Relaxed structures from a DFT study of Ga on Zn's site at the I1 stacking fault on (0001) in ZnO (P63mc)

They can include metastable forms and reference structures, such as a clean host or a free molecule. Learned potentials proposed many of the starting structures, and made any amorphous part.

A guest at one site (GaO108Zn107, charge +1), relaxed in r2SCAN:
216
Lattice="9.7068 -5.6042 0 0 11.2085 0 -1.6178 0.934 23.4646" pbc="T T T"
Zn 8.088 -2.802 -0.001
Zn 3.234 -0.001 0
Zn 6.471 -0.001 -0.001
Zn 9.706 -0.001 -0.001
Zn 1.616 2.802 0.003
Zn 4.852 2.802 0
Zn 3.234 5.604 -0.001
Zn 6.47 5.604 -0.002
Zn 9.706 5.604 -0.001
Zn 1.617 8.405 -0.002
O 8.089 -2.803 1.981
O -0.001 0 1.982
O 3.234 0 1.982
O 6.471 -0.001 1.981
O 1.617 2.802 1.987
O 4.851 2.801 1.982
O 8.088 2.802 1.979
O 0 5.603 1.981
O 3.234 5.603 1.982
O 6.47 5.603 1.981
O 1.617 8.407 1.981
O 4.852 8.406 1.979
Zn 6.47 -3.736 2.597
Zn 1.617 -0.934 2.6
Zn 4.852 -0.935 2.597
Zn 8.089 -0.935 2.6
Zn -0.002 1.867 2.602
Zn 3.235 1.867 2.602
Zn 6.47 1.868 2.597
Zn 1.617 4.671 2.603
Zn 4.852 4.67 2.6
Zn 8.088 4.669 2.597
Zn -0.001 7.472 2.597
Zn 3.235 7.472 2.597
O 6.472 -3.735 4.584
O 1.617 -0.933 4.587
O 4.851 -0.934 4.584
O 8.09 -0.935 4.588
O -0.001 1.868 4.592
O 3.235 1.868 4.592
O 6.47 1.869 4.584
O 1.617 4.671 4.592
O 4.851 4.669 4.587
O 8.09 4.67 4.584
O -0.001 7.471 4.584
O 3.235 7.471 4.584
Zn 4.853 -2.802 5.195
Zn 8.086 -2.802 5.2
Zn 3.236 -0.003 5.199
Zn 6.47 0 5.193
Zn 1.617 2.802 5.193
Zn 4.856 2.802 5.199
Zn 8.088 2.802 5.195
Zn -0.003 5.606 5.2
Zn 3.237 5.606 5.199
Zn 6.471 5.604 5.193
Zn 1.617 8.405 5.193
Zn -0.002 11.206 5.2
O 4.853 -2.802 7.183
O 8.092 -2.805 7.195
O -0.001 0.004 7.195
O 3.236 0.004 7.195
O 6.472 -0.001 7.18
O 1.617 2.802 7.197
O 4.85 2.799 7.195
O 8.089 2.802 7.183
O 0.004 5.603 7.195
O 3.231 5.603 7.195
O 6.47 5.603 7.18
O 1.617 8.408 7.18
Zn 4.859 -0.937 7.796
Zn 8.085 -0.932 7.797
Zn -0.004 1.866 7.774
Zn 3.239 1.866 7.773
Zn 6.476 1.864 7.796
Zn 1.618 4.674 7.773
Zn 4.857 4.672 7.796
Zn 8.083 4.668 7.796
Zn 0 7.479 7.796
Zn 3.235 7.479 7.796
Zn 6.466 7.469 7.796
Zn 1.618 10.27 7.797
O 6.482 -3.738 9.781
O 1.618 -0.925 9.781
O 4.85 -0.924 9.781
O 8.097 -0.939 9.781
O 0.086 1.917 9.815
O 3.151 1.917 9.815
O 6.461 1.866 9.781
O 1.618 4.572 9.815
O 4.846 4.666 9.781
O 8.093 4.68 9.781
O 0.007 7.464 9.781
O 3.229 7.464 9.781
Zn 4.854 -2.802 10.408
Zn 8.069 -2.793 10.42
Zn 3.238 -0.022 10.42
Zn 6.475 -0.002 10.417
Ga 1.618 2.802 10.41
Zn 4.874 2.812 10.42
Zn 8.089 2.802 10.408
Zn -0.018 5.617 10.42
Zn 3.254 5.617 10.42
Zn 6.468 5.602 10.417
Zn 1.618 8.411 10.417
Zn -0.001 11.186 10.421
O 1.618 2.802 12.284
O 4.854 -2.802 12.385
O 8.097 -2.809 12.389
O -0.002 0.01 12.389
O 3.238 0.01 12.389
O 6.479 -0.005 12.392
O 4.846 2.795 12.389
O 8.089 2.802 12.385
O 0.01 5.601 12.388
O 3.226 5.601 12.388
O 6.463 5.599 12.392
O 1.618 8.415 12.392
Zn 3.24 -1.867 13.035
Zn 6.47 -1.872 13.035
Zn 1.618 0.911 13.04
Zn 4.866 0.927 13.039
Zn 8.092 0.937 13.035
Zn -0.019 3.747 13.039
Zn 3.256 3.748 13.04
Zn 6.473 3.732 13.035
Zn 4.851 6.541 13.035
Zn 8.077 6.531 13.039
Zn 1.618 6.552 13.039
Zn -0.004 9.341 13.035
O 3.236 -1.865 15.002
O 6.474 -1.871 15.001
O 1.618 0.944 14.991
O 4.854 0.933 15.004
O 8.092 0.932 15.001
O 0.009 3.73 14.991
O 3.226 3.73 14.991
O 6.468 3.734 15.002
O 1.618 6.538 15.004
O 4.85 6.536 15.002
O 8.088 6.537 15.004
O 0 9.343 15.002
Zn 4.853 -2.803 15.645
Zn 8.09 -2.804 15.646
Zn -0.001 0.001 15.646
Zn 3.236 0.001 15.647
Zn 6.473 -0.002 15.646
Zn 4.852 2.801 15.647
Zn 8.089 2.802 15.645
Zn 0.001 5.603 15.646
Zn 3.234 5.604 15.647
Zn 6.469 5.602 15.646
Zn 1.618 8.408 15.646
Zn 1.618 2.802 15.663
O 4.853 -2.803 17.614
O 8.091 -2.802 17.614
O 0.001 0.001 17.614
O 3.233 0.001 17.614
O 6.471 -0.001 17.615
O 1.617 2.801 17.623
O 4.85 2.802 17.614
O 8.089 2.801 17.614
O 0 5.601 17.614
O 3.235 5.601 17.614
O 6.471 5.604 17.615
O 1.617 8.406 17.615
Zn 8.088 -4.671 18.253
Zn 3.235 -1.868 18.253
Zn 6.471 -1.869 18.253
Zn 1.617 0.932 18.261
Zn 4.853 0.933 18.253
Zn 8.089 0.933 18.253
Zn -0.002 3.736 18.261
Zn 3.237 3.736 18.261
Zn 6.47 3.735 18.253
Zn 1.617 6.538 18.254
Zn 4.852 6.538 18.253
Zn -0.001 9.34 18.253
O 8.088 -4.671 20.227
O 3.235 -1.868 20.227
O 6.471 -1.869 20.227
O 1.617 0.933 20.232
O 4.852 0.933 20.226
O 8.089 0.933 20.227
O -0.001 3.735 20.232
O 3.234 3.735 20.232
O 6.47 3.735 20.227
O 1.617 6.537 20.227
O 4.852 6.537 20.226
O -0.001 9.34 20.226
Zn 8.087 -2.803 20.862
Zn 3.236 -0.001 20.861
Zn 6.471 -0.001 20.859
Zn 1.616 2.802 20.864
Zn 4.853 2.801 20.861
Zn 8.088 2.801 20.859
Zn -0.001 5.604 20.862
Zn 3.234 5.605 20.861
Zn 6.47 5.603 20.859
Zn 1.617 8.406 20.859
Zn 4.853 8.406 20.859
Zn -0.002 11.207 20.861
O 4.853 -2.803 22.837
O 8.089 -2.802 22.839
O 3.235 0 22.839
O 6.47 -0.001 22.837
O 1.616 2.802 22.841
O 4.852 2.801 22.839
O 8.088 2.801 22.837
O -0.001 5.603 22.84
O 3.234 5.604 22.839
O 6.47 5.604 22.837
O 1.617 8.405 22.837
O -0.001 11.208 22.839
Zn 6.471 3.736 23.461
Zn 3.235 9.339 23.461

A guest at one site (GaO108Zn107, charge +1), relaxed in r2SCAN:
216
Lattice="9.7068 -5.6042 0 0 11.2085 0 -1.6178 0.934 23.4646" pbc="T T T"
Zn 9.705 -5.603 0.003
Zn 8.088 -2.802 0.001
Zn 3.235 0 0.006
Zn 6.472 0.001 0.002
Zn 1.616 2.803 0.003
Zn 4.854 2.803 0.003
Zn 8.089 2.802 0
Zn -0.001 5.604 0
Zn 3.235 5.604 0
Zn 6.471 5.604 0
Zn 1.617 8.405 0.003
Zn 4.853 8.405 0.002
O 4.853 -2.803 1.979
O 8.089 -2.803 1.978
O 0 0 1.98
O 3.235 0 1.982
O 6.471 0 1.979
O 1.617 2.802 1.98
O 4.853 2.802 1.98
O 8.089 2.802 1.977
O 0 5.604 1.977
O 3.235 5.604 1.977
O 6.471 5.604 1.977
O 1.617 8.406 1.98
Zn 6.471 -3.737 2.603
Zn 1.617 -0.934 2.607
Zn 4.853 -0.934 2.604
Zn 8.089 -0.934 2.603
Zn 0 1.868 2.606
Zn 3.235 1.868 2.607
Zn 6.471 1.868 2.604
Zn 1.617 4.67 2.603
Zn 4.853 4.671 2.603
Zn 8.089 4.67 2.603
Zn -0.001 7.472 2.603
Zn 3.235 7.472 2.604
O 6.471 -3.737 4.585
O 1.618 -0.934 4.589
O 4.853 -0.934 4.586
O 8.089 -0.934 4.585
O 0.001 1.867 4.589
O 3.235 1.867 4.589
O 6.472 1.868 4.586
O 1.618 4.668 4.585
O 4.854 4.67 4.585
O 8.09 4.67 4.585
O 0 7.471 4.585
O 3.236 7.471 4.586
Zn 4.854 -2.802 5.203
Zn 8.089 -2.802 5.202
Zn 0 -0.001 5.208
Zn 3.236 -0.001 5.207
Zn 6.471 0 5.203
Zn 1.618 2.802 5.208
Zn 4.854 2.802 5.202
Zn 8.09 2.803 5.203
Zn 0.001 5.603 5.203
Zn 3.235 5.603 5.203
Zn 6.472 5.604 5.203
Zn 1.618 8.405 5.202
O 4.854 -2.8 7.189
O 8.09 -2.803 7.189
O 0.001 -0.001 7.197
O 3.236 -0.001 7.197
O 6.47 -0.001 7.189
O 1.618 2.802 7.197
O 4.854 2.802 7.189
O 8.09 2.804 7.19
O 0.003 5.602 7.189
O 3.234 5.602 7.189
O 6.474 5.603 7.189
O 1.618 8.406 7.189
Zn 6.471 -3.737 7.798
Zn 4.856 -0.935 7.806
Zn 8.089 -0.934 7.798
Zn -0.002 1.869 7.8
Zn 3.239 1.869 7.8
Zn 6.473 1.868 7.798
Zn 1.618 4.672 7.806
Zn 4.855 4.671 7.798
Zn 8.088 4.669 7.807
Zn 0 7.471 7.799
Zn 3.237 7.471 7.798
Zn 1.619 10.271 7.8
O 6.471 -3.735 9.786
O 1.62 -0.934 9.799
O 4.848 -0.93 9.803
O 8.089 -0.933 9.786
O 0.001 1.868 9.798
O 3.237 1.868 9.798
O 6.474 1.87 9.786
O 1.619 4.662 9.803
O 4.857 4.672 9.786
O 8.098 4.675 9.804
O 0.001 7.471 9.786
O 3.237 7.47 9.786
Zn 8.082 -2.797 10.4
Zn 0.003 0.001 10.382
Zn 3.237 0.001 10.382
Zn 6.476 0.004 10.402
Zn 1.619 2.801 10.382
Zn 4.863 2.807 10.4
Zn 8.091 2.798 10.402
Zn -0.003 5.606 10.402
Zn 3.241 5.606 10.402
Zn 6.469 5.608 10.402
Zn 1.619 8.397 10.4
Zn 4.854 8.402 10.402
O 4.847 -2.793 12.393
O 8.094 -2.805 12.39
O 0.088 0.05 12.433
O 3.15 0.05 12.433
O 6.46 0.001 12.393
O 1.619 2.702 12.432
O 4.85 2.799 12.39
O 8.097 2.812 12.393
O 0.006 5.593 12.393
O 3.232 5.593 12.393
O 6.484 5.605 12.393
O 1.619 8.411 12.39
Zn 8.071 -4.658 13.034
Zn 6.472 -1.869 13.026
Ga 1.619 0.934 13.037
Zn 4.874 0.947 13.034
Zn 8.09 0.934 13.02
Zn -0.02 3.746 13.034
Zn 3.258 3.746 13.034
Zn 6.472 3.736 13.026
Zn 1.619 6.538 13.026
Zn 4.854 6.538 13.02
Zn 0.003 9.317 13.034
Zn 3.235 9.316 13.034
O 1.618 0.934 14.905
O 8.097 -4.669 14.997
O 3.231 -1.863 14.997
O 6.47 -1.867 14.997
O 4.847 0.936 14.997
O 8.089 0.934 14.992
O 0.003 3.729 14.997
O 3.234 3.729 14.997
O 6.473 3.737 14.997
O 1.618 6.536 14.997
O 4.854 6.538 14.992
O 0.006 9.346 14.997
Zn 8.082 -2.798 15.647
Zn 6.475 0 15.64
Zn 4.861 2.806 15.647
Zn 8.088 2.799 15.64
Zn -0.002 5.606 15.64
Zn 3.238 5.607 15.64
Zn 6.469 5.605 15.64
Zn 1.618 8.398 15.647
Zn 4.855 8.403 15.64
Zn 3.257 -0.012 15.653
Zn 1.618 2.827 15.653
Zn -0.021 11.196 15.653
O 4.851 -2.801 17.607
O 8.089 -2.803 17.611
O 0.008 0.005 17.603
O 3.226 0.005 17.602
O 6.468 0.001 17.607
O 1.617 2.792 17.603
O 4.852 2.801 17.611
O 8.091 2.804 17.607
O 0 5.601 17.607
O 3.235 5.601 17.607
O 6.473 5.605 17.607
O 1.617 8.407 17.611
Zn 8.088 -4.67 18.254
Zn 6.469 -1.868 18.252
Zn 1.617 0.934 18.273
Zn 4.853 0.934 18.254
Zn 8.088 0.934 18.25
Zn -0.002 3.736 18.254
Zn 3.236 3.736 18.255
Zn 6.472 3.737 18.252
Zn 1.617 6.536 18.252
Zn 4.853 6.538 18.25
Zn 0 9.339 18.254
Zn 3.235 9.339 18.254
O 8.09 -4.671 20.221
O 3.235 -1.866 20.221
O 6.471 -1.868 20.221
O 1.617 0.934 20.232
O 4.851 0.933 20.221
O 8.088 0.934 20.22
O 0.001 3.735 20.221
O 3.233 3.735 20.221
O 6.47 3.736 20.221
O 1.617 6.538 20.221
O 4.853 6.538 20.22
O -0.001 9.342 20.221
Zn 4.853 -2.803 20.86
Zn 8.088 -2.802 20.86
Zn 3.237 -0.001 20.868
Zn 6.471 0 20.86
Zn 1.617 2.804 20.868
Zn 4.852 2.802 20.86
Zn 8.088 2.802 20.86
Zn -0.001 5.604 20.86
Zn 3.235 5.604 20.86
Zn 6.47 5.604 20.86
Zn 1.617 8.406 20.86
Zn -0.003 11.207 20.868
O 4.853 -2.802 22.832
O 8.088 -2.802 22.833
O -0.001 0 22.838
O 3.235 0 22.838
O 6.47 0 22.832
O 1.617 2.802 22.838
O 4.853 2.802 22.833
O 8.089 2.802 22.832
O -0.001 5.604 22.832
O 3.235 5.604 22.832
O 6.471 5.605 22.832
O 1.617 8.406 22.833

A guest at one site (GaO108Zn107, charge +1), relaxed in r2SCAN:
216
Lattice="9.7068 -5.6042 0 0 11.2085 0 -1.6178 0.934 23.4646" pbc="T T T"
O 4.854 -2.8 1.977
O 8.09 -2.803 1.977
O 0.001 0.001 1.98
O 3.236 0 1.986
O 6.47 0.001 1.98
O 1.618 2.802 1.986
O 4.854 2.802 1.985
O 8.088 2.801 1.976
O 0.002 5.604 1.977
O 3.236 5.603 1.98
O 6.47 5.604 1.976
O 1.617 8.408 1.977
Zn 6.471 -3.736 2.587
Zn 4.855 -0.936 2.592
Zn 8.09 -0.934 2.585
Zn -0.003 1.868 2.592
Zn 3.236 1.868 2.588
Zn 6.474 1.868 2.592
Zn 1.617 4.673 2.592
Zn 4.854 4.673 2.592
Zn 8.088 4.67 2.585
Zn 0 7.473 2.587
Zn 3.236 7.474 2.585
Zn 1.616 10.273 2.592
O 6.471 -3.736 4.576
O 1.622 -0.932 4.588
O 4.849 -0.932 4.588
O 8.089 -0.933 4.572
O 0.004 1.871 4.588
O 3.236 1.868 4.591
O 6.468 1.871 4.588
O 1.617 4.666 4.588
O 4.854 4.666 4.588
O 8.09 4.671 4.572
O 0 7.473 4.576
O 3.236 7.472 4.573
Zn 8.085 -2.798 5.188
Zn 3.236 -0.004 5.168
Zn 6.476 -0.002 5.188
Zn 1.615 2.804 5.168
Zn 4.857 2.805 5.168
Zn 8.094 2.806 5.188
Zn -0.005 5.607 5.188
Zn 3.236 5.61 5.188
Zn 6.477 5.607 5.188
Zn 1.619 8.401 5.188
Zn 4.853 8.401 5.188
Zn -0.005 11.206 5.188
O 4.847 -2.792 7.173
O 8.101 -2.802 7.173
O 0.005 0.003 7.172
O 6.467 0.003 7.172
O 3.236 0.099 7.211
O 1.703 2.753 7.211
O 4.768 2.753 7.211
O 8.078 2.802 7.173
O 0.006 5.594 7.173
O 3.236 5.598 7.172
O 6.466 5.594 7.173
O 1.624 8.416 7.173
Zn 6.471 -3.736 7.798
Zn 4.874 -0.945 7.812
Zn 8.088 -0.933 7.808
Zn -0.02 1.856 7.812
Ga 3.236 1.868 7.807
Zn 6.492 1.856 7.812
Zn 1.619 4.694 7.812
Zn 4.853 4.694 7.812
Zn 8.091 4.671 7.808
Zn 0 7.472 7.798
Zn 3.236 7.471 7.808
Zn 1.597 10.263 7.812
O 3.236 1.868 9.678
O 6.471 -3.736 9.771
O 1.619 -0.927 9.776
O 4.852 -0.927 9.775
O 8.091 -0.935 9.778
O 0.007 1.866 9.775
O 6.464 1.866 9.776
O 1.623 4.665 9.775
O 4.848 4.665 9.776
O 8.087 4.669 9.778
O 0 7.472 9.771
O 3.236 7.474 9.778
Zn 4.856 -2.804 10.421
Zn 8.086 -2.803 10.421
Zn 3.236 -0.024 10.43
Zn 6.478 -0.004 10.428
Zn 1.597 2.814 10.43
Zn 4.875 2.814 10.43
Zn 8.092 2.801 10.421
Zn 0 5.607 10.421
Zn 3.236 5.612 10.428
Zn 6.472 5.608 10.421
Zn 1.615 8.404 10.421
Zn -0.007 11.204 10.428
O 4.854 -2.797 12.393
O 8.093 -2.806 12.393
O 3.236 0.012 12.384
O 6.473 -0.001 12.397
O 1.628 2.796 12.384
O 4.843 2.796 12.384
O 8.085 2.799 12.393
O 0.005 5.602 12.393
O 3.236 5.606 12.397
O 6.466 5.602 12.393
O 1.617 8.411 12.393
O -0.002 11.207 12.397
Zn 3.236 -1.865 13.036
Zn 6.476 -1.871 13.039
Zn 1.612 0.931 13.045
Zn 4.859 0.93 13.045
Zn 8.093 0.931 13.039
Zn 0.003 3.734 13.036
Zn 3.236 3.742 13.045
Zn 6.468 3.734 13.037
Zn 1.618 6.543 13.039
Zn 4.853 6.543 13.04
Zn 8.085 6.535 13.039
Zn -0.004 9.338 13.04
O 3.235 -1.865 15.004
O 6.472 -1.869 15.008
O 1.618 0.934 15.01
O 4.853 0.934 15.01
O 8.09 0.933 15.008
O 0.003 3.734 15.004
O 3.235 3.736 15.01
O 6.468 3.734 15.005
O 1.618 6.539 15.008
O 4.853 6.539 15.008
O 8.088 6.537 15.008
O -0.002 9.34 15.008
Zn 4.853 -2.801 15.647
Zn 8.091 -2.803 15.647
Zn 6.473 -0.001 15.648
Zn 8.087 2.801 15.647
Zn 0.001 5.603 15.647
Zn 3.235 5.606 15.648
Zn 6.47 5.603 15.646
Zn 1.618 8.408 15.646
Zn -0.002 11.207 15.648
Zn 3.235 0 15.652
Zn 1.618 2.802 15.651
Zn 4.853 2.802 15.651
O 4.853 -2.802 17.62
O 8.09 -2.802 17.62
O 0 0 17.621
O 3.235 0 17.623
O 6.471 0 17.621
O 1.618 2.802 17.623
O 4.853 2.802 17.623
O 8.088 2.802 17.62
O 0 5.603 17.62
O 3.235 5.604 17.621
O 6.471 5.604 17.62
O 1.618 8.407 17.62
Zn 8.089 -4.67 18.252
Zn 3.235 -1.869 18.254
Zn 6.472 -1.869 18.252
Zn 1.617 0.934 18.256
Zn 4.854 0.933 18.255
Zn 8.09 0.934 18.252
Zn 0 3.736 18.255
Zn 3.235 3.736 18.256
Zn 6.471 3.736 18.254
Zn 1.617 6.538 18.252
Zn 4.853 6.538 18.252
Zn 0 9.34 18.252
O 8.089 -4.67 20.23
O 3.235 -1.868 20.231
O 6.472 -1.868 20.23
O 1.618 0.935 20.233
O 4.853 0.934 20.232
O 8.089 0.933 20.23
O 0.001 3.736 20.232
O 3.235 3.736 20.233
O 6.471 3.736 20.231
O 1.618 6.538 20.23
O 4.853 6.538 20.23
O 0 9.341 20.23
Zn 4.854 -2.802 20.855
Zn 8.089 -2.802 20.856
Zn 0 0 20.856
Zn 3.235 0 20.857
Zn 6.471 0 20.856
Zn 1.618 2.802 20.861
Zn 4.853 2.802 20.857
Zn 8.089 2.802 20.855
Zn 0 5.604 20.856
Zn 3.235 5.604 20.856
Zn 6.471 5.604 20.856
Zn 1.617 8.406 20.856
O 4.854 -2.802 22.837
O 8.09 -2.802 22.839
O 0.001 0.001 22.839
O 3.235 0.001 22.84
O 6.471 0.001 22.838
O 1.618 2.802 22.844
O 4.852 2.803 22.84
O 8.089 2.802 22.837
O 0.001 5.603 22.839
O 3.235 5.603 22.839
O 6.472 5.605 22.838
O 1.618 8.406 22.838
Zn 3.236 -1.868 23.454
Zn 6.471 -1.868 23.454
Zn -1.617 0.935 23.457
Zn 1.618 0.933 23.46
Zn 4.853 0.935 23.457
Zn -0.001 3.737 23.46
Zn 3.236 3.737 23.46
Zn 6.471 3.736 23.454
Zn -1.617 6.539 23.454
Zn 1.618 6.538 23.457
Zn 4.853 6.539 23.454
Zn 0 9.341 23.455

A guest at one site (GaO108Zn107, charge +1), relaxed in r2SCAN:
216
Lattice="9.7068 -5.6042 0 0 11.2085 0 -1.6178 0.934 23.4646" pbc="T T T"
Zn 4.854 -2.802 0.002
Zn 8.089 -2.802 0.002
Zn 0.001 0 0.002
Zn 3.236 -0.002 0.01
Zn 6.472 0 0.002
Zn 1.616 2.804 0.01
Zn 4.856 2.803 0.01
Zn 8.09 2.802 0.002
Zn 0 5.605 0.002
Zn 3.236 5.604 0.002
Zn 6.472 5.605 0.002
Zn 1.618 8.407 0.002
O 4.854 -2.803 1.975
O 8.09 -2.803 1.975
O 0 -0.001 1.975
O 3.236 -0.001 1.98
O 6.471 -0.001 1.975
O 1.618 2.801 1.98
O 4.854 2.801 1.98
O 8.089 2.801 1.975
O 0.001 5.603 1.975
O 3.236 5.603 1.975
O 6.471 5.603 1.975
O 1.618 8.406 1.975
Zn 6.472 -3.737 2.607
Zn 4.855 -0.936 2.609
Zn 8.09 -0.935 2.607
Zn -0.001 1.867 2.61
Zn 3.236 1.867 2.612
Zn 6.472 1.866 2.609
Zn 1.618 4.67 2.61
Zn 4.854 4.671 2.609
Zn 8.089 4.669 2.607
Zn 0 7.471 2.607
Zn 3.236 7.472 2.607
Zn 1.617 10.273 2.609
O 4.854 -0.936 4.586
O 8.089 -0.936 4.584
O 0.001 1.866 4.587
O 3.235 1.867 4.589
O 6.471 1.866 4.586
O 1.618 4.668 4.587
O 4.854 4.669 4.586
O 8.09 4.669 4.584
O 0 7.47 4.584
O 3.236 7.47 4.584
O 6.472 7.47 4.584
O 1.618 10.272 4.586
Zn 8.089 -2.804 5.21
Zn 3.236 -0.002 5.211
Zn 6.472 -0.002 5.211
Zn 1.618 2.801 5.214
Zn 4.854 2.8 5.211
Zn 8.09 2.801 5.209
Zn 0 5.602 5.21
Zn 3.236 5.602 5.211
Zn 6.472 5.603 5.21
Zn 1.618 8.404 5.21
Zn 4.854 8.404 5.209
Zn 0 11.207 5.211
O 8.09 -2.804 7.192
O 0 -0.001 7.193
O 3.236 -0.001 7.193
O 6.472 -0.002 7.193
O 1.618 2.8 7.197
O 4.853 2.8 7.193
O 8.089 2.8 7.191
O 0.001 5.602 7.192
O 3.235 5.602 7.193
O 6.471 5.602 7.192
O 1.618 8.405 7.192
O 4.854 8.404 7.191
Zn 4.853 -0.936 7.809
Zn 8.09 -0.936 7.81
Zn -0.001 1.866 7.813
Zn 3.236 1.866 7.813
Zn 6.471 1.866 7.809
Zn 1.618 4.669 7.813
Zn 4.853 4.668 7.81
Zn 8.089 4.668 7.809
Zn 0 7.47 7.809
Zn 3.236 7.47 7.809
Zn 6.472 7.471 7.809
Zn 1.618 10.273 7.81
O 6.473 -3.735 9.795
O 1.618 -0.933 9.797
O 4.852 -0.934 9.795
O 8.091 -0.936 9.797
O 0 1.867 9.802
O 3.236 1.867 9.802
O 6.47 1.869 9.795
O 1.618 4.67 9.802
O 4.853 4.669 9.797
O 8.091 4.67 9.795
O 0 7.47 9.795
O 3.237 7.47 9.795
Zn 4.854 -2.803 10.408
Zn 8.087 -2.802 10.412
Zn 3.237 -0.003 10.412
Zn 6.471 -0.001 10.405
Zn 1.618 2.801 10.407
Zn 4.856 2.802 10.412
Zn 8.089 2.801 10.408
Zn -0.001 5.605 10.412
Zn 3.237 5.605 10.412
Zn 6.472 5.604 10.405
Zn 1.618 8.405 10.405
Zn 0 11.206 10.412
O 4.854 -2.802 12.402
O 8.093 -2.799 12.414
O 0.005 0.002 12.414
O 3.232 0.002 12.414
O 6.47 0.001 12.398
O 1.618 2.802 12.417
O 4.85 2.805 12.414
O 8.089 2.802 12.402
O -0.001 5.6 12.414
O 3.237 5.6 12.414
O 6.473 5.605 12.398
O 1.618 8.405 12.398
Zn 6.467 -1.864 13.015
Zn 1.618 0.93 12.995
Zn 4.858 0.932 13.015
Zn 8.084 0.937 13.015
Zn -0.003 3.739 12.995
Zn 3.24 3.738 12.995
Zn 6.477 3.74 13.015
Zn 1.618 6.543 13.015
Zn 4.859 6.541 13.015
Zn 8.085 6.536 13.015
Zn 0.001 9.334 13.015
Zn 3.235 9.334 13.015
O 8.095 -4.667 15
O 3.23 -1.858 15
O 6.483 -1.867 15.001
O 4.849 0.937 15
O 8.095 0.924 15
O 1.618 1.033 15.038
O 0.086 3.687 15.038
O 3.151 3.687 15.037
O 6.46 3.737 15
O 1.618 6.533 15
O 4.849 6.528 15
O 0.007 9.35 15
Zn 4.854 -2.802 15.626
Zn 8.069 -2.814 15.639
Zn 3.257 -0.011 15.639
Zn 6.47 0.001 15.635
Ga 1.618 2.803 15.633
Zn 4.874 2.79 15.639
Zn 8.09 2.802 15.626
Zn 0.001 5.628 15.639
Zn 3.236 5.628 15.639
Zn 6.473 5.605 15.635
Zn 1.618 8.405 15.635
Zn -0.02 11.197 15.639
O 1.619 2.803 17.503
O 4.854 -2.801 17.599
O 8.097 -2.803 17.603
O 0.003 0.008 17.603
O 3.234 0.008 17.603
O 6.473 0 17.606
O 4.847 2.801 17.603
O 8.09 2.803 17.598
O 0.006 5.6 17.603
O 3.231 5.6 17.603
O 6.47 5.604 17.605
O 1.619 8.409 17.605
Zn 3.239 -1.869 18.247
Zn 6.469 -1.868 18.247
Zn 8.089 0.938 18.247
Zn 6.475 3.736 18.247
Zn 4.855 6.542 18.247
Zn -0.001 9.339 18.247
Zn 1.618 0.912 18.256
Zn 4.861 0.931 18.253
Zn -0.019 3.749 18.256
Zn 3.256 3.748 18.257
Zn 1.619 6.547 18.253
Zn 8.083 6.536 18.253
O 8.09 -4.669 20.218
O 3.236 -1.864 20.214
O 6.474 -1.868 20.214
O 1.618 0.946 20.207
O 4.853 0.936 20.218
O 8.092 0.933 20.214
O 0.01 3.732 20.207
O 3.227 3.732 20.207
O 6.469 3.736 20.214
O 1.618 6.538 20.218
O 4.852 6.538 20.214
O 0.001 9.344 20.214
Zn 4.854 -2.801 20.858
Zn 8.089 -2.801 20.86
Zn 0 0.001 20.86
Zn 3.236 0.001 20.861
Zn 6.473 0 20.859
Zn 1.618 2.803 20.879
Zn 4.854 2.803 20.86
Zn 8.089 2.803 20.858
Zn 0.001 5.606 20.86
Zn 3.236 5.605 20.861
Zn 6.471 5.605 20.859
Zn 1.618 8.409 20.859
O 4.854 -2.802 22.827
O 8.092 -2.801 22.828
O 0.002 0.002 22.828
O 3.234 0.002 22.828
O 6.471 0 22.828
O 1.618 2.802 22.838
O 4.852 2.804 22.828
O 8.09 2.802 22.827
O 0.001 5.602 22.828
O 3.236 5.602 22.828
O 6.472 5.605 22.828
O 1.618 8.406 22.828
